Relaxed structures from a DFT study of these cases:
- RuO4 adsorbed on a full inhibitor layer of ethanethiol (bound by EtSH → C2H5S* + ½ H2; 5.0 per nm²) on bare TiN(100)
- the reaction RuO4 → RuO3* + O* at a full inhibitor layer of ethanethiol (bound by EtSH → C2H5S* + ½ H2; 5.0 per nm²) on bare TiN(100)
- RuO4 adsorbed on a full inhibitor layer of ethanethiol (bound by EtSH → C2H5S* + ½ H2; 5.0 per nm²), less one molecule per cell, on bare TiN(100)
- the reaction RuO4 → RuO3* + O* at a full inhibitor layer of ethanethiol (bound by EtSH → C2H5S* + ½ H2; 5.0 per nm²), less one molecule per cell, on bare TiN(100)

They can include metastable forms and reference structures, such as a clean host or a free molecule. Learned potentials proposed many of the starting structures, and made any amorphous part.

A slab (C18H45N80O4RuS9Ti80), relaxed in r2SCAN+rVV10 with the first 80 atoms held:
237
Lattice="13.3585 0 0 0 13.3585 0 0 0 27.5" pbc="T T F"
N 0 0 6
N 6.679 0 6
Ti 4.676 0.668 6
Ti 11.355 0.668 6
N 2.672 1.336 6
N 9.351 1.336 6
Ti 0.668 2.004 6
Ti 7.347 2.004 6
N 5.343 2.672 6
N 12.023 2.672 6
Ti 3.34 3.34 6
Ti 10.019 3.34 6
N 1.336 4.008 6
N 8.015 4.008 6
Ti 6.011 4.676 6
Ti 12.691 4.676 6
N 4.008 5.343 6
N 10.687 5.343 6
Ti 2.004 6.011 6
Ti 8.683 6.011 6
N 0 6.679 6
N 6.679 6.679 6
Ti 4.676 7.347 6
Ti 11.355 7.347 6
N 2.672 8.015 6
N 9.351 8.015 6
Ti 0.668 8.683 6
Ti 7.347 8.683 6
N 5.343 9.351 6
N 12.023 9.351 6
Ti 3.34 10.019 6
Ti 10.019 10.019 6
N 1.336 10.687 6
N 8.015 10.687 6
Ti 6.011 11.355 6
Ti 12.691 11.355 6
N 4.008 12.023 6
N 10.687 12.023 6
Ti 2.004 12.691 6
Ti 8.683 12.691 6
Ti 0 0 8.112
Ti 6.679 0 8.112
N 4.676 0.668 8.112
N 11.355 0.668 8.112
Ti 2.672 1.336 8.112
Ti 9.351 1.336 8.112
N 0.668 2.004 8.112
N 7.347 2.004 8.112
Ti 5.343 2.672 8.112
Ti 12.023 2.672 8.112
N 3.34 3.34 8.112
N 10.019 3.34 8.112
Ti 1.336 4.008 8.112
Ti 8.015 4.008 8.112
N 6.011 4.676 8.112
N 12.691 4.676 8.112
Ti 4.008 5.343 8.112
Ti 10.687 5.343 8.112
N 2.004 6.011 8.112
N 8.683 6.011 8.112
Ti 0 6.679 8.112
Ti 6.679 6.679 8.112
N 4.676 7.347 8.112
N 11.355 7.347 8.112
Ti 2.672 8.015 8.112
Ti 9.351 8.015 8.112
N 0.668 8.683 8.112
N 7.347 8.683 8.112
Ti 5.343 9.351 8.112
Ti 12.023 9.351 8.112
N 3.34 10.019 8.112
N 10.019 10.019 8.112
Ti 1.336 10.687 8.112
Ti 8.015 10.687 8.112
N 6.011 11.355 8.112
N 12.691 11.355 8.112
Ti 4.008 12.023 8.112
Ti 10.687 12.023 8.112
N 2.004 12.691 8.112
N 8.683 12.691 8.112
N 0.002 0.008 10.228
Ti 11.323 0.641 10.213
Ti 4.683 0.683 10.226
N 2.674 1.339 10.236
Ti 7.345 2 10.246
Ti 0.678 2.053 10.2
N 12.022 2.676 10.246
Ti 3.359 3.337 10.224
Ti 10.03 3.357 10.238
N 1.341 4.01 10.244
Ti 6.023 4.664 10.23
Ti 12.695 4.705 10.226
N 4.011 5.339 10.246
Ti 1.989 5.991 10.228
Ti 8.674 6.007 10.239
Ti 4.681 7.333 10.235
Ti 0.669 8.707 10.236
Ti 7.354 8.676 10.22
Ti 3.336 10.004 10.218
Ti 10.012 10.055 10.235
N 8.001 10.684 10.25
Ti 12.665 11.345 10.232
Ti 6.002 11.355 10.228
Ti 2.025 12.673 10.194
Ti 8.701 12.663 10.239
N 9.348 1.332 10.265
N 5.352 2.668 10.259
N 8.023 4.001 10.252
N 10.69 5.352 10.261
N 0.007 6.699 10.278
N 6.68 6.675 10.254
Ti 11.361 7.341 10.265
N 2.668 8.004 10.257
N 9.358 8.018 10.257
N 5.343 9.341 10.25
N 12.013 9.354 10.271
N 1.337 10.693 10.271
N 4.01 12.02 10.261
N 10.688 12.023 10.275
N 6.685 13.355 10.251
Ti 13.351 0.011 12.19
Ti 2.681 1.344 12.228
Ti 12.038 2.705 12.248
Ti 4.007 5.323 12.247
N 1.978 12.748 12.227
Ti 6.649 0.003 12.264
N 11.421 0.679 12.258
N 0.67 1.992 12.279
N 3.345 3.327 12.332
N 10.019 3.31 12.346
Ti 8.025 4 12.268
N 6.023 4.676 12.307
N 12.714 4.697 12.294
N 2.026 5.951 12.266
N 8.678 6.017 12.332
Ti 0.032 6.701 12.335
Ti 9.35 7.992 12.26
N 0.639 8.75 12.305
N 7.355 8.683 12.283
Ti 5.334 9.33 12.26
N 3.361 9.955 12.276
N 9.96 10.03 12.274
N 5.96 11.365 12.305
N 12.724 11.418 12.304
N 8.668 12.655 12.286
N 4.666 0.657 12.35
Ti 9.391 1.306 12.367
N 7.361 1.987 12.352
N 4.654 7.33 12.356
N 11.358 7.359 12.41
Ti 2.653 8.015 12.403
Ti 12.028 9.4 12.39
Ti 1.404 10.71 12.364
Ti 3.986 12.018 12.387
Ti 5.358 2.669 12.523
Ti 1.326 3.989 12.487
Ti 10.706 5.333 12.489
Ti 6.661 6.688 12.492
Ti 7.974 10.679 12.472
Ti 10.675 12.016 12.714
S 2.762 11.688 14.536
H 7.383 13.166 14.461
S 9.934 0.243 14.599
H 1.158 1.334 14.63
H 7.326 4.258 14.601
S 1.698 7.712 14.619
S 11.281 10.313 14.585
H 8.574 8.333 14.65
H 11.679 1.931 14.759
S 1.042 3.722 14.813
S 10.72 4.841 14.799
S 6.57 7.018 14.825
S 7.614 10.782 14.808
S 5.419 2.811 14.871
H 3.02 5.724 14.932
H 5.818 12.407 14.908
H 2.762 2.022 15.004
H 7.812 2.57 14.992
H 8.928 6.611 15.009
H 3.847 9.6 15.041
H 13.166 11.723 15.083
C 6.892 12.428 15.122
C 1.692 2.071 15.246
C 7.119 3.38 15.24
H 12.713 6.122 15.187
C 8.286 7.459 15.263
C 11.314 1.127 15.409
H 11.268 7.108 15.421
C 2.889 6.649 15.511
H 3.844 7.178 15.53
H 12.133 0.42 15.566
C 11.712 6.131 15.632
H 0.059 10.075 15.628
C 3.664 10.518 15.61
C 12.686 10.886 15.597
H 4.63 10.974 15.835
H 9.982 2.375 16.561
C 7.151 12.864 16.552
H 6.743 0.506 16.712
C 10.838 1.72 16.725
C 1.479 1.767 16.715
C 7.266 3.808 16.688
C 8.422 7.825 16.73
H 1.986 9.682 16.688
H 8.221 12.881 16.753
O 4.109 0.089 16.917
H 1.777 0.738 16.924
H 8.287 4.159 16.86
H 6.578 4.622 16.916
H 1.481 5.766 16.893
C 2.424 6.312 16.916
H 9.447 8.142 16.938
C 2.91 10.223 16.894
H 0.431 1.893 16.989
H 7.754 8.646 16.989
C 12.231 11.274 16.993
H 11.433 12.017 16.956
C 11.804 5.869 17.123
H 11.632 2.319 17.175
H 2.076 2.428 17.344
H 12.296 4.914 17.315
H 6.678 12.173 17.252
H 10.548 0.937 17.427
H 7.056 2.978 17.365
H 3.169 5.68 17.407
H 8.187 6.966 17.361
H 2.668 11.146 17.422
H 2.295 7.216 17.512
H 11.847 10.406 17.532
H 10.814 5.844 17.582
H 12.387 6.657 17.606
H 3.53 9.612 17.554
H 13.068 11.688 17.56
Ru 4.367 0.22 18.597
O 5.494 1.455 18.895
O 4.95 12.098 19.189
O 2.887 0.589 19.341

A slab (C18H45N80O4RuS9Ti80), relaxed in r2SCAN+rVV10 with the first 80 atoms held:
237
Lattice="13.3585 0 0 0 13.3585 0 0 0 27.5" pbc="T T F"
N 0 0 6
N 6.679 0 6
Ti 4.676 0.668 6
Ti 11.355 0.668 6
N 2.672 1.336 6
N 9.351 1.336 6
Ti 0.668 2.004 6
Ti 7.347 2.004 6
N 5.343 2.672 6
N 12.023 2.672 6
Ti 3.34 3.34 6
Ti 10.019 3.34 6
N 1.336 4.008 6
N 8.015 4.008 6
Ti 6.011 4.676 6
Ti 12.691 4.676 6
N 4.008 5.343 6
N 10.687 5.343 6
Ti 2.004 6.011 6
Ti 8.683 6.011 6
N 0 6.679 6
N 6.679 6.679 6
Ti 4.676 7.347 6
Ti 11.355 7.347 6
N 2.672 8.015 6
N 9.351 8.015 6
Ti 0.668 8.683 6
Ti 7.347 8.683 6
N 5.343 9.351 6
N 12.023 9.351 6
Ti 3.34 10.019 6
Ti 10.019 10.019 6
N 1.336 10.687 6
N 8.015 10.687 6
Ti 6.011 11.355 6
Ti 12.691 11.355 6
N 4.008 12.023 6
N 10.687 12.023 6
Ti 2.004 12.691 6
Ti 8.683 12.691 6
Ti 0 0 8.112
Ti 6.679 0 8.112
N 4.676 0.668 8.112
N 11.355 0.668 8.112
Ti 2.672 1.336 8.112
Ti 9.351 1.336 8.112
N 0.668 2.004 8.112
N 7.347 2.004 8.112
Ti 5.343 2.672 8.112
Ti 12.023 2.672 8.112
N 3.34 3.34 8.112
N 10.019 3.34 8.112
Ti 1.336 4.008 8.112
Ti 8.015 4.008 8.112
N 6.011 4.676 8.112
N 12.691 4.676 8.112
Ti 4.008 5.343 8.112
Ti 10.687 5.343 8.112
N 2.004 6.011 8.112
N 8.683 6.011 8.112
Ti 0 6.679 8.112
Ti 6.679 6.679 8.112
N 4.676 7.347 8.112
N 11.355 7.347 8.112
Ti 2.672 8.015 8.112
Ti 9.351 8.015 8.112
N 0.668 8.683 8.112
N 7.347 8.683 8.112
Ti 5.343 9.351 8.112
Ti 12.023 9.351 8.112
N 3.34 10.019 8.112
N 10.019 10.019 8.112
Ti 1.336 10.687 8.112
Ti 8.015 10.687 8.112
N 6.011 11.355 8.112
N 12.691 11.355 8.112
Ti 4.008 12.023 8.112
Ti 10.687 12.023 8.112
N 2.004 12.691 8.112
N 8.683 12.691 8.112
N 0.002 0.007 10.233
Ti 11.324 0.639 10.212
Ti 4.682 0.683 10.225
N 2.674 1.339 10.235
Ti 0.678 2.05 10.205
Ti 7.348 2 10.245
N 12.023 2.675 10.249
Ti 3.356 3.336 10.224
Ti 10.033 3.357 10.242
N 1.34 4.008 10.244
Ti 6.026 4.665 10.228
Ti 12.696 4.704 10.229
N 4.011 5.339 10.244
Ti 1.987 5.993 10.225
Ti 8.675 6.007 10.241
Ti 4.681 7.333 10.232
Ti 0.666 8.707 10.235
Ti 7.354 8.676 10.221
N 5.343 9.341 10.249
Ti 3.335 10.004 10.215
Ti 10.011 10.057 10.236
N 8 10.684 10.249
Ti 12.664 11.346 10.235
Ti 6.003 11.354 10.226
Ti 2.024 12.677 10.198
Ti 8.701 12.664 10.236
N 9.35 1.332 10.266
N 5.353 2.668 10.258
N 8.025 4.001 10.252
N 10.691 5.351 10.264
N 0.006 6.699 10.28
N 6.68 6.676 10.253
Ti 11.362 7.34 10.268
N 2.666 8.004 10.256
N 9.358 8.018 10.258
N 12.011 9.354 10.274
N 1.336 10.694 10.273
N 4.009 12.02 10.257
N 10.688 12.023 10.271
N 6.686 13.355 10.251
Ti 13.352 0.009 12.199
Ti 2.681 1.347 12.232
Ti 4.005 5.323 12.242
N 1.98 12.746 12.24
Ti 6.649 0.004 12.265
N 4.669 0.659 12.348
N 11.417 0.671 12.255
N 0.673 1.984 12.292
N 7.367 1.985 12.345
Ti 12.04 2.696 12.252
N 3.346 3.333 12.33
N 10.023 3.309 12.348
Ti 8.031 4.001 12.269
N 6.025 4.679 12.301
N 12.717 4.695 12.302
N 2.028 5.954 12.259
N 8.677 6.018 12.336
Ti 0.037 6.704 12.345
Ti 9.346 7.994 12.26
N 7.354 8.687 12.287
N 0.635 8.752 12.295
Ti 5.334 9.327 12.257
N 3.357 9.955 12.267
N 9.955 10.033 12.264
N 5.963 11.359 12.3
N 12.724 11.415 12.314
N 8.668 12.658 12.285
Ti 9.39 1.3 12.372
N 4.65 7.33 12.352
N 11.358 7.359 12.415
Ti 2.656 8.014 12.393
Ti 12.027 9.399 12.392
Ti 1.401 10.712 12.358
Ti 3.987 12.017 12.379
Ti 5.366 2.671 12.502
Ti 1.32 3.998 12.489
Ti 10.711 5.337 12.499
Ti 6.656 6.687 12.487
Ti 7.967 10.686 12.473
Ti 10.666 12.017 12.732
H 7.363 13.248 14.521
S 9.963 0.274 14.628
H 2.839 2.158 14.599
H 7.353 4.319 14.566
S 1.641 7.73 14.593
S 11.179 10.306 14.565
S 2.854 11.659 14.557
H 5.777 12.406 14.649
H 11.628 2.041 14.706
H 8.541 8.322 14.681
S 1.041 3.769 14.809
S 10.703 4.841 14.807
S 6.514 7.038 14.819
S 7.63 10.866 14.822
H 7.892 2.629 14.895
S 5.49 2.821 14.853
H 3.77 9.471 14.871
H 2.967 5.768 15.043
H 8.864 6.603 15.067
C 6.792 12.468 15.06
H 12.311 0.457 15.16
H 1.323 1.404 15.181
C 7.187 3.415 15.182
C 11.451 1.124 15.282
C 1.982 2.273 15.281
H 12.664 6.139 15.299
C 8.225 7.46 15.297
H 0.004 11.07 15.299
H 11.201 7.111 15.467
C 3.794 10.388 15.47
H 4.835 10.711 15.536
C 2.787 6.706 15.582
H 3.733 7.251 15.642
C 11.643 6.136 15.694
C 12.42 10.818 15.794
H 12.033 11.727 16.258
H 13.018 8.821 16.376
C 6.731 12.87 16.524
H 6.191 0.457 16.619
C 7.377 3.804 16.637
C 11.275 1.499 16.74
C 2.506 2.387 16.7
H 3.19 3.231 16.788
H 8.398 4.166 16.784
C 8.327 7.843 16.761
C 12.608 9.724 16.832
H 2.176 9.818 16.78
H 10.43 2.18 16.862
H 6.681 4.595 16.915
H 1.317 5.828 16.901
C 3.215 10.143 16.851
H 7.736 12.989 16.93
H 3.046 1.478 16.972
C 2.232 6.418 16.965
H 9.353 8.136 16.997
H 7.672 8.684 16.989
O 0.664 13.13 16.952
H 12.177 1.999 17.101
H 6.207 12.111 17.108
C 11.654 5.86 17.186
H 7.213 2.946 17.29
H 11.658 9.478 17.31
H 11.104 0.615 17.357
H 1.683 2.53 17.403
H 12.125 4.898 17.396
H 8.052 6.999 17.397
H 3.786 9.362 17.359
H 2.96 5.847 17.547
H 2.017 7.343 17.502
H 3.258 11.047 17.46
H 10.641 5.84 17.59
H 13.292 10.067 17.611
H 12.215 6.639 17.708
Ru 0.95 13.142 18.636
O 2.622 13.043 18.919
O 0.328 1.221 19.294
O 0.17 11.806 19.336

A slab (C18H45N80S9Ti80), relaxed in r2SCAN+rVV10 with the first 80 atoms held:
232
Lattice="13.3585 0 0 0 13.3585 0 0 0 25" pbc="T T F"
N 0 0 6
N 6.679 0 6
Ti 4.676 0.668 6
Ti 11.355 0.668 6
N 2.672 1.336 6
N 9.351 1.336 6
Ti 0.668 2.004 6
Ti 7.347 2.004 6
N 5.343 2.672 6
N 12.023 2.672 6
Ti 3.34 3.34 6
Ti 10.019 3.34 6
N 1.336 4.008 6
N 8.015 4.008 6
Ti 6.011 4.676 6
Ti 12.691 4.676 6
N 4.008 5.343 6
N 10.687 5.343 6
Ti 2.004 6.011 6
Ti 8.683 6.011 6
N 0 6.679 6
N 6.679 6.679 6
Ti 4.676 7.347 6
Ti 11.355 7.347 6
N 2.672 8.015 6
N 9.351 8.015 6
Ti 0.668 8.683 6
Ti 7.347 8.683 6
N 5.343 9.351 6
N 12.023 9.351 6
Ti 3.34 10.019 6
Ti 10.019 10.019 6
N 1.336 10.687 6
N 8.015 10.687 6
Ti 6.011 11.355 6
Ti 12.691 11.355 6
N 4.008 12.023 6
N 10.687 12.023 6
Ti 2.004 12.691 6
Ti 8.683 12.691 6
Ti 0 0 8.112
Ti 6.679 0 8.112
N 4.676 0.668 8.112
N 11.355 0.668 8.112
Ti 2.672 1.336 8.112
Ti 9.351 1.336 8.112
N 0.668 2.004 8.112
N 7.347 2.004 8.112
Ti 5.343 2.672 8.112
Ti 12.023 2.672 8.112
N 3.34 3.34 8.112
N 10.019 3.34 8.112
Ti 1.336 4.008 8.112
Ti 8.015 4.008 8.112
N 6.011 4.676 8.112
N 12.691 4.676 8.112
Ti 4.008 5.343 8.112
Ti 10.687 5.343 8.112
N 2.004 6.011 8.112
N 8.683 6.011 8.112
Ti 0 6.679 8.112
Ti 6.679 6.679 8.112
N 4.676 7.347 8.112
N 11.355 7.347 8.112
Ti 2.672 8.015 8.112
Ti 9.351 8.015 8.112
N 0.668 8.683 8.112
N 7.347 8.683 8.112
Ti 5.343 9.351 8.112
Ti 12.023 9.351 8.112
N 3.34 10.019 8.112
N 10.019 10.019 8.112
Ti 1.336 10.687 8.112
Ti 8.015 10.687 8.112
N 6.011 11.355 8.112
N 12.691 11.355 8.112
Ti 4.008 12.023 8.112
Ti 10.687 12.023 8.112
N 2.004 12.691 8.112
N 8.683 12.691 8.112
N 0.003 0.006 10.228
Ti 11.322 0.639 10.21
Ti 4.681 0.683 10.226
N 2.673 1.338 10.235
Ti 7.346 2 10.245
Ti 0.679 2.051 10.204
N 12.022 2.674 10.244
Ti 3.356 3.336 10.225
Ti 10.03 3.357 10.24
N 1.34 4.01 10.248
Ti 6.025 4.667 10.228
Ti 12.695 4.702 10.229
N 4.01 5.34 10.244
Ti 1.988 5.992 10.227
Ti 8.676 6.008 10.24
Ti 4.679 7.333 10.233
Ti 0.668 8.702 10.237
Ti 7.354 8.677 10.222
N 5.343 9.342 10.247
Ti 3.336 10.004 10.213
Ti 10.011 10.056 10.238
Ti 12.663 11.344 10.232
Ti 6.003 11.355 10.227
Ti 2.028 12.678 10.198
Ti 8.701 12.665 10.235
N 9.348 1.333 10.263
N 5.352 2.67 10.259
N 8.024 4.001 10.251
N 10.691 5.351 10.264
N 0.004 6.697 10.277
N 6.68 6.677 10.255
Ti 11.358 7.343 10.271
N 2.667 8.004 10.254
N 9.357 8.02 10.258
N 12.013 9.354 10.273
N 1.335 10.693 10.269
N 8.001 10.684 10.252
N 4.01 12.02 10.256
N 10.687 12.022 10.273
N 6.685 13.356 10.25
Ti 13.353 0.007 12.19
Ti 2.68 1.344 12.234
Ti 12.038 2.697 12.245
Ti 4.008 5.327 12.245
Ti 6.648 0.005 12.264
N 4.668 0.659 12.349
N 11.415 0.67 12.253
N 0.667 1.987 12.286
N 7.362 1.987 12.349
N 3.347 3.332 12.324
N 10.021 3.31 12.35
Ti 8.029 4.001 12.266
N 6.025 4.681 12.303
N 12.716 4.689 12.308
N 2.024 5.955 12.269
N 8.68 6.016 12.333
Ti 0.027 6.7 12.328
Ti 9.349 7.994 12.264
N 0.639 8.744 12.309
N 7.351 8.69 12.286
Ti 5.331 9.329 12.254
N 3.353 9.96 12.267
N 9.961 10.032 12.278
Ti 1.401 10.707 12.335
N 5.965 11.357 12.303
N 12.723 11.415 12.305
N 1.98 12.742 12.252
N 8.67 12.662 12.284
Ti 9.387 1.301 12.364
N 4.653 7.332 12.358
N 11.357 7.36 12.414
Ti 2.652 8.012 12.4
Ti 12.028 9.405 12.388
Ti 3.986 12.019 12.379
Ti 5.361 2.674 12.496
Ti 1.325 3.993 12.481
Ti 10.706 5.331 12.49
Ti 6.659 6.689 12.483
Ti 7.972 10.69 12.468
Ti 10.671 12.025 12.722
H 7.389 13.282 14.502
S 9.962 0.306 14.636
H 2.907 2.052 14.575
H 7.347 4.297 14.581
S 1.748 7.734 14.64
H 8.542 8.427 14.616
S 11.234 10.362 14.587
S 2.94 11.663 14.602
H 5.805 12.436 14.629
H 11.523 2.164 14.692
H 1.301 1.284 14.763
S 1.141 3.684 14.832
S 10.722 4.876 14.82
S 6.603 7.027 14.829
H 3.865 9.47 14.841
S 7.666 10.904 14.829
H 7.841 2.594 14.907
S 5.443 2.852 14.863
H 3.07 5.744 14.941
H 8.981 6.71 14.933
C 6.819 12.504 15.043
H 12.319 0.614 15.059
C 1.958 2.079 15.136
C 11.427 1.221 15.245
C 7.157 3.398 15.196
H 12.762 6.092 15.179
C 8.314 7.53 15.219
H 0.067 11.234 15.153
H 11.356 7.137 15.388
C 2.941 6.666 15.522
H 3.899 7.189 15.545
C 3.921 10.378 15.451
H 4.966 10.693 15.476
C 11.761 6.148 15.621
C 12.517 10.995 15.715
H 12.118 11.922 16.133
H 13.229 9.073 16.41
C 6.747 12.923 16.502
H 6.203 0.508 16.582
C 2.272 1.858 16.604
C 7.361 3.783 16.649
H 2.739 0.879 16.735
C 11.295 1.556 16.718
C 8.489 7.875 16.686
H 8.389 4.127 16.79
H 2.382 9.729 16.814
C 12.807 9.992 16.82
H 10.402 2.16 16.891
H 6.683 4.59 16.929
H 1.529 5.775 16.892
C 2.471 6.322 16.923
H 9.51 8.221 16.864
C 3.408 10.097 16.85
H 7.75 13.05 16.91
H 12.162 2.137 17.04
H 2.958 2.624 16.965
H 7.805 8.671 16.98
C 11.844 5.92 17.118
H 6.226 12.165 17.09
H 1.36 1.896 17.201
H 11.225 0.653 17.326
H 7.183 2.929 17.304
H 12.288 4.947 17.335
H 8.302 6.998 17.308
H 4.03 9.334 17.327
H 3.215 5.688 17.414
H 11.894 9.746 17.367
H 2.336 7.224 17.523
H 0.167 10.413 17.526
H 3.435 10.997 17.467
H 10.854 5.956 17.576
H 12.465 6.691 17.582

A slab (C18H45N80O4RuS9Ti80), relaxed in r2SCAN+rVV10 with the first 80 atoms held:
237
Lattice="13.3585 0 0 0 13.3585 0 0 0 27.5" pbc="T T F"
N 0 0 6
N 6.679 0 6
Ti 4.676 0.668 6
Ti 11.355 0.668 6
N 2.672 1.336 6
N 9.351 1.336 6
Ti 0.668 2.004 6
Ti 7.347 2.004 6
N 5.343 2.672 6
N 12.023 2.672 6
Ti 3.34 3.34 6
Ti 10.019 3.34 6
N 1.336 4.008 6
N 8.015 4.008 6
Ti 6.011 4.676 6
Ti 12.691 4.676 6
N 4.008 5.343 6
N 10.687 5.343 6
Ti 2.004 6.011 6
Ti 8.683 6.011 6
N 0 6.679 6
N 6.679 6.679 6
Ti 4.676 7.347 6
Ti 11.355 7.347 6
N 2.672 8.015 6
N 9.351 8.015 6
Ti 0.668 8.683 6
Ti 7.347 8.683 6
N 5.343 9.351 6
N 12.023 9.351 6
Ti 3.34 10.019 6
Ti 10.019 10.019 6
N 1.336 10.687 6
N 8.015 10.687 6
Ti 6.011 11.355 6
Ti 12.691 11.355 6
N 4.008 12.023 6
N 10.687 12.023 6
Ti 2.004 12.691 6
Ti 8.683 12.691 6
Ti 0 0 8.112
Ti 6.679 0 8.112
N 4.676 0.668 8.112
N 11.355 0.668 8.112
Ti 2.672 1.336 8.112
Ti 9.351 1.336 8.112
N 0.668 2.004 8.112
N 7.347 2.004 8.112
Ti 5.343 2.672 8.112
Ti 12.023 2.672 8.112
N 3.34 3.34 8.112
N 10.019 3.34 8.112
Ti 1.336 4.008 8.112
Ti 8.015 4.008 8.112
N 6.011 4.676 8.112
N 12.691 4.676 8.112
Ti 4.008 5.343 8.112
Ti 10.687 5.343 8.112
N 2.004 6.011 8.112
N 8.683 6.011 8.112
Ti 0 6.679 8.112
Ti 6.679 6.679 8.112
N 4.676 7.347 8.112
N 11.355 7.347 8.112
Ti 2.672 8.015 8.112
Ti 9.351 8.015 8.112
N 0.668 8.683 8.112
N 7.347 8.683 8.112
Ti 5.343 9.351 8.112
Ti 12.023 9.351 8.112
N 3.34 10.019 8.112
N 10.019 10.019 8.112
Ti 1.336 10.687 8.112
Ti 8.015 10.687 8.112
N 6.011 11.355 8.112
N 12.691 11.355 8.112
Ti 4.008 12.023 8.112
Ti 10.687 12.023 8.112
N 2.004 12.691 8.112
N 8.683 12.691 8.112
Ti 4.633 0.697 10.239
N 9.357 1.343 10.25
Ti 7.343 2.007 10.225
N 12.028 2.676 10.234
Ti 3.31 3.319 10.235
Ti 10.052 3.345 10.232
N 1.332 3.991 10.245
Ti 12.703 4.633 10.25
Ti 5.987 4.676 10.232
Ti 2.006 5.973 10.22
Ti 8.669 5.998 10.235
N 13.354 6.666 10.246
Ti 4.674 7.344 10.227
Ti 11.337 7.328 10.22
Ti 0.663 8.691 10.213
Ti 7.36 8.686 10.218
N 12.017 9.349 10.248
Ti 3.36 10.03 10.221
N 8.025 10.698 10.244
Ti 6.029 11.367 10.249
N 10.703 12.031 10.181
N 6.684 0.006 10.261
Ti 11.365 0.651 10.272
N 2.655 1.329 10.28
Ti 0.666 1.994 10.306
N 5.34 2.674 10.254
N 8.016 4.005 10.255
N 4.003 5.338 10.271
N 10.687 5.34 10.261
N 6.678 6.68 10.253
N 2.671 8.014 10.264
N 9.354 8.022 10.25
N 5.356 9.354 10.254
Ti 10.035 10.077 10.267
N 1.349 10.675 10.266
Ti 12.662 11.367 10.272
N 4.008 12.035 10.272
Ti 1.973 12.703 10.266
Ti 8.755 12.679 10.259
N 13.343 13.352 10.269
N 11.337 0.783 12.223
N 3.37 3.343 12.24
N 1.978 6.021 12.237
Ti 13.346 6.657 12.232
Ti 9.34 7.984 12.249
N 0.611 8.645 12.242
N 12.813 11.233 12.237
N 1.928 12.637 12.249
Ti 6.673 0.011 12.252
N 4.685 0.695 12.318
N 0.645 1.977 12.265
N 7.368 2.002 12.28
Ti 7.999 4.022 12.266
N 6.003 4.691 12.31
N 12.721 4.697 12.304
N 4.638 7.355 12.318
N 11.353 7.351 12.291
N 7.384 8.699 12.269
Ti 5.368 9.352 12.275
N 3.418 10.048 12.261
N 9.995 9.992 12.302
N 8.674 12.706 12.307
Ti 9.383 1.336 12.356
N 10.023 3.344 12.357
Ti 3.998 5.373 12.376
N 8.659 6.012 12.367
Ti 6.651 6.698 12.426
Ti 2.674 8.02 12.38
Ti 12.002 9.392 12.382
Ti 1.384 10.604 12.373
Ti 8.054 10.696 12.373
N 6.017 11.374 12.395
Ti 4.026 12.035 12.376
Ti 5.367 2.664 12.452
Ti 10.652 5.363 12.484
Ti 13.158 13.266 12.63
Ti 12.053 2.748 12.666
Ti 2.589 1.268 12.767
Ti 1.565 3.92 12.864
Ti 10.496 12.078 13.677
O 2.092 2.513 14.205
O 12.052 12.713 14.198
O 12.529 2.755 14.365
Ru 0.558 1.343 14.546
H 7.135 4.598 14.499
H 12.639 6.945 14.543
S 1.892 9.037 14.499
S 2.585 5.347 14.61
S 3.036 12.804 14.582
H 8.07 3.048 14.657
S 6.212 7.234 14.73
S 11.397 9.884 14.72
S 9.37 0.675 14.761
S 5.705 2.688 14.807
S 10.73 5.515 14.844
S 8.44 10.841 14.801
H 13.1 5.254 14.937
H 8.437 8.125 14.905
H 7.042 12.821 14.908
C 7.234 3.649 15.048
H 3.942 10.154 15.063
C 12.425 6.073 15.19
H 6.153 11.319 15.226
H 13.352 11.084 15.439
C 7.075 11.864 15.442
H 8.364 6.456 15.461
C 7.85 7.414 15.501
H 5.031 0.335 15.589
C 3.292 9.444 15.589
H 10.376 2.619 15.718
H 3.859 8.523 15.74
H 11.443 1.222 15.824
H 3.705 3.695 15.942
C 12.629 10.443 15.944
C 10.421 1.559 15.972
C 4.137 13.207 15.976
O 0.402 0.742 16.121
C 2.996 4.49 16.161
H 13.144 9.546 16.291
H 4.424 12.243 16.401
H 2.066 4.038 16.516
C 7.467 3.97 16.516
H 3.125 1.657 16.577
C 12.62 6.503 16.631
H 8.454 4.42 16.655
H 11.498 12.107 16.709
H 4.479 5.936 16.78
H 0.292 6.843 16.771
H 2.243 10.944 16.753
H 6.708 4.668 16.871
H 11.944 7.32 16.888
C 7.749 7.918 16.927
C 2.806 10.021 16.909
C 7.258 12.11 16.928
C 3.454 0.715 17.016
H 7.24 8.882 16.96
H 7.409 3.064 17.119
C 11.95 11.186 17.078
H 8.228 12.567 17.118
C 3.564 5.481 17.164
H 12.432 5.669 17.309
H 8.75 8.046 17.349
H 6.486 12.783 17.308
H 2.577 0.224 17.438
C 9.976 1.3 17.398
H 2.854 6.283 17.38
H 2.159 9.309 17.426
H 7.209 11.173 17.486
H 8.926 1.547 17.555
H 7.195 7.214 17.552
H 3.655 10.239 17.563
H 11.178 10.578 17.553
H 10.129 0.259 17.683
H 4.158 0.941 17.822
H 12.693 11.465 17.83
H 10.577 1.919 18.07
H 3.796 4.97 18.102
